Relaxed structures: Fm-3m Na2Se(111) on Fd-3m C(111)

4 cells of Na2Se(111) on 13 of C(111), with [1-10] along [3-41]; the film is strained by −4.8% and −4.8% in the plane and +3.3% along its normal. The learned potential PET-MAD placed the film on the substrate, for up to three pairs of terminations. DFT then relaxed up to 6 Å on each side of the interface, with the rest of the substrate held and the rest of the film rigid, and the same atoms of each slab alone.

The interface (182 C, 13 H, 40 Na and 20 Se atoms), relaxed in r2SCAN+rVV10:
255
Lattice="-2.5165 8.7173 0 -6.2911 -6.5379 0 0 0 48" pbc="T T F"
H -6.29 -3.632 6.645
H -3.773 -3.632 6.645
H -7.548 -1.453 6.645
H -5.031 -1.453 6.645
H -2.515 -1.453 6.645
H -6.29 0.726 6.645
H -3.773 0.726 6.645
H -1.257 0.726 6.645
H -7.548 2.905 6.645
H -5.031 2.905 6.645
H -2.515 2.905 6.645
H -3.773 5.085 6.645
H -2.515 7.264 6.645
C -6.291 -3.633 7.745
C -3.774 -3.633 7.745
C -7.549 -1.453 7.745
C -5.032 -1.453 7.745
C -2.516 -1.453 7.745
C -6.291 0.726 7.745
C -3.774 0.726 7.745
C -1.258 0.726 7.745
C -7.549 2.905 7.745
C -5.032 2.905 7.745
C -2.516 2.905 7.745
C -3.774 5.085 7.745
C -2.516 7.264 7.745
C -6.291 -5.086 8.229
C -5.032 -2.906 8.229
C -6.291 -0.727 8.229
C -3.774 -0.727 8.229
C -1.258 -0.727 8.229
C -7.549 1.452 8.229
C -5.032 1.452 8.229
C -2.516 1.452 8.229
C -6.29 3.632 8.229
C -3.774 3.632 8.229
C -1.258 3.632 8.229
C -5.032 5.811 8.229
C -2.516 5.811 8.229
C -6.291 -5.085 9.771
C -5.033 -2.906 9.771
C -6.291 -0.727 9.771
C -3.775 -0.727 9.771
C -1.258 -0.727 9.771
C -7.549 1.453 9.771
C -5.033 1.453 9.771
C -2.516 1.453 9.771
C -6.291 3.632 9.771
C -3.775 3.632 9.771
C -1.258 3.632 9.771
C -5.033 5.811 9.771
C -2.516 5.811 9.771
C -5.033 -4.359 10.284
C -6.291 -2.18 10.284
C -3.774 -2.18 10.284
C -7.549 0 10.284
C -5.033 0 10.284
C -2.516 0 10.284
C 0 -0.001 10.284
C -6.291 2.179 10.284
C -3.774 2.179 10.284
C -1.258 2.179 10.284
C -5.033 4.358 10.284
C -2.516 4.358 10.284
C -3.774 6.538 10.284
C -5.033 -4.359 11.821
C -6.291 -2.179 11.821
C -3.775 -2.179 11.821
C -7.549 0 11.821
C -5.033 0 11.821
C -2.517 0 11.821
C 0 0 11.821
C -6.291 2.179 11.821
C -3.775 2.179 11.821
C -1.258 2.179 11.821
C -5.033 4.359 11.821
C -2.517 4.359 11.821
C -3.775 6.538 11.821
C -6.291 -3.632 12.335
C -3.775 -3.632 12.335
C -7.549 -1.453 12.335
C -5.033 -1.453 12.335
C -2.517 -1.453 12.335
C -6.291 0.726 12.335
C -3.775 0.726 12.335
C -1.258 0.726 12.335
C -7.549 2.906 12.335
C -5.033 2.906 12.335
C -2.517 2.906 12.335
C -3.775 5.085 12.335
C -2.517 7.264 12.335
C -6.291 -3.632 13.876
C -3.775 -3.632 13.876
C -7.549 -1.453 13.876
C -5.033 -1.453 13.876
C -2.517 -1.453 13.876
C -6.291 0.726 13.876
C -3.775 0.726 13.876
C -1.258 0.726 13.876
C -7.549 2.906 13.876
C -5.033 2.906 13.876
C -2.517 2.906 13.876
C -3.775 5.085 13.876
C -2.517 7.264 13.876
C -6.291 -5.085 14.389
C -5.033 -2.906 14.389
C -6.291 -0.726 14.389
C -3.775 -0.726 14.389
C -1.258 -0.726 14.389
C -7.549 1.453 14.389
C -5.033 1.453 14.389
C -2.517 1.453 14.389
C -6.291 3.632 14.389
C -3.775 3.632 14.389
C -1.258 3.632 14.389
C -5.033 5.812 14.389
C -2.517 5.812 14.389
C -6.291 -5.085 15.93
C -5.033 -2.906 15.93
C -6.291 -0.726 15.93
C -3.775 -0.726 15.93
C -1.258 -0.726 15.93
C -7.549 1.453 15.93
C -5.033 1.453 15.93
C -2.517 1.453 15.93
C -6.291 3.632 15.93
C -3.775 3.632 15.93
C -1.258 3.632 15.93
C -5.033 5.812 15.93
C -2.517 5.812 15.93
C -5.033 -4.359 16.444
C -6.291 -2.179 16.444
C -3.775 -2.179 16.444
C -7.549 0 16.444
C -5.033 0 16.444
C -2.517 0 16.444
C 0 0 16.444
C -6.291 2.179 16.444
C -3.775 2.179 16.444
C -1.258 2.179 16.444
C -5.033 4.359 16.444
C -2.517 4.359 16.444
C -3.775 6.538 16.444
C -5.033 -4.361 17.994
C -6.29 -2.181 18
C -3.773 -2.18 18.002
C -7.55 0 17.996
C -5.032 0 18
C -2.515 0 18.004
C -6.292 2.179 18.006
C -3.774 2.179 17.995
C -1.258 2.18 17.999
C -5.032 4.358 18
C -2.515 4.359 18.001
C -3.773 6.538 18.003
C -2.516 8.716 17.998
C -6.287 -3.638 18.486
C -3.777 -3.634 18.485
C -7.546 -1.45 18.488
C -5.034 -1.455 18.482
C -2.515 -1.454 18.495
C -6.293 0.721 18.484
C -3.772 0.728 18.485
C -1.254 0.73 18.482
C -7.553 2.908 18.489
C -5.029 2.905 18.487
C -2.52 2.905 18.485
C -3.773 5.082 18.481
C -2.515 7.263 18.488
C -6.292 -3.627 20.14
C -3.776 -3.63 20.143
C -3.772 0.728 20.14
C -7.543 2.905 20.149
C -2.51 2.907 20.147
C -2.517 7.265 20.135
C -7.551 -1.454 20.153
C -5.031 -1.452 20.157
C -2.517 -1.452 20.17
C -6.292 0.734 20.165
C -1.259 0.725 20.162
C -5.035 2.904 20.156
C -3.774 5.088 20.163
C -6.285 -5.082 20.446
C -5.034 -2.904 20.447
C -6.294 -0.722 20.439
C -2.514 1.455 20.449
C -3.773 3.63 20.437
C -3.771 -0.726 20.467
C -1.261 -0.727 20.466
C -7.548 1.455 20.471
C -5.032 1.454 20.469
C -6.29 3.632 20.471
C -1.255 3.634 20.482
C -5.033 5.815 20.465
C -2.515 5.813 20.456
Na -4.441 0.281 22.674
Na -5.723 4.681 22.668
Na -2.588 7.797 22.665
Na -1.36 3.56 22.833
Se -5.761 -4.857 23.5
Se -3.869 2.845 23.641
Se -2.585 -1.546 23.721
Se -6.941 -0.461 23.657
Na -5.091 -2.308 24.685
Na -1.967 0.994 24.68
Na -6.373 2.098 24.65
Na -3.206 5.372 24.722
Na -5.735 -4.826 26.591
Na -2.588 -1.545 26.621
Na -6.976 -0.455 26.604
Na -3.85 2.811 26.601
Se -5.101 -2.275 27.667
Se -1.955 0.994 27.667
Se -6.359 2.084 27.667
Se -3.213 5.353 27.667
Na -4.472 0.268 28.719
Na -1.327 3.537 28.719
Na -5.731 4.626 28.719
Na -2.585 7.895 28.719
Na -5.101 -2.275 30.63
Na -1.955 0.994 30.63
Na -6.359 2.084 30.63
Na -3.213 5.353 30.63
Se -4.472 0.267 31.683
Se -1.326 3.536 31.683
Se -5.73 4.626 31.683
Se -2.584 7.895 31.683
Na -5.731 -4.817 32.735
Na -2.585 -1.548 32.735
Na -6.989 -0.459 32.735
Na -3.843 2.81 32.735
Na -4.472 0.268 34.646
Na -1.326 3.537 34.646
Na -5.73 4.626 34.646
Na -2.584 7.895 34.646
Se -5.73 -4.818 35.699
Se -2.584 -1.549 35.699
Se -6.988 -0.459 35.699
Se -3.843 2.81 35.699
Na -5.105 -2.277 36.75
Na -1.96 0.992 36.75
Na -6.363 2.082 36.75
Na -3.218 5.351 36.75
Na -5.718 -4.811 38.645
Na -2.573 -1.542 38.645
Na -6.977 -0.452 38.645
Na -3.831 2.817 38.645
Se -5.091 -2.272 39.736
Se -1.946 0.997 39.736
Se -6.349 2.087 39.736
Se -3.204 5.356 39.736
Na -4.466 0.271 40.733
Na -1.32 3.54 40.733
Na -5.724 4.629 40.733
Na -2.579 7.898 40.733

The strained slab of Fm-3m Na2Se(111) alone (40 Na and 20 Se atoms), relaxed in r2SCAN+rVV10:
60
Lattice="-2.5165 8.7173 0 -6.2911 -6.5379 0 0 0 32" pbc="T T F"
Na -4.467 0.243 6.948
Na -1.321 3.512 6.948
Na -5.725 4.602 6.948
Na -2.58 7.871 6.948
Se -5.724 -4.842 7.949
Se -2.579 -1.573 7.949
Se -6.982 -0.483 7.949
Se -3.837 2.786 7.949
Na -5.096 -2.299 9.04
Na -1.951 0.97 9.04
Na -6.354 2.06 9.04
Na -3.209 5.329 9.04
Na -5.725 -4.84 10.934
Na -2.58 -1.571 10.934
Na -6.984 -0.482 10.934
Na -3.838 2.787 10.934
Se -5.095 -2.297 11.986
Se -1.95 0.971 11.986
Se -6.354 2.061 11.986
Se -3.208 5.33 11.986
Na -4.467 0.245 13.037
Na -1.321 3.514 13.037
Na -5.725 4.604 13.037
Na -2.58 7.873 13.037
Na -5.096 -2.297 14.949
Na -1.95 0.972 14.949
Na -6.354 2.061 14.949
Na -3.208 5.33 14.949
Se -4.466 0.245 16.002
Se -1.321 3.514 16.002
Se -5.725 4.604 16.002
Se -2.579 7.873 16.002
Na -5.725 -4.84 17.053
Na -2.58 -1.571 17.053
Na -6.984 -0.481 17.053
Na -3.838 2.788 17.053
Na -4.466 0.245 18.965
Na -1.321 3.514 18.965
Na -5.725 4.604 18.965
Na -2.579 7.873 18.965
Se -5.725 -4.84 20.018
Se -2.579 -1.571 20.018
Se -6.983 -0.481 20.018
Se -3.837 2.788 20.018
Na -5.1 -2.299 21.069
Na -1.954 0.97 21.069
Na -6.358 2.06 21.069
Na -3.212 5.328 21.069
Na -5.713 -4.833 22.964
Na -2.568 -1.564 22.964
Na -6.971 -0.474 22.964
Na -3.826 2.795 22.964
Se -5.086 -2.294 24.055
Se -1.94 0.975 24.055
Se -6.344 2.064 24.055
Se -3.199 5.333 24.055
Na -4.461 0.248 25.052
Na -1.315 3.517 25.052
Na -5.719 4.607 25.052
Na -2.573 7.876 25.052
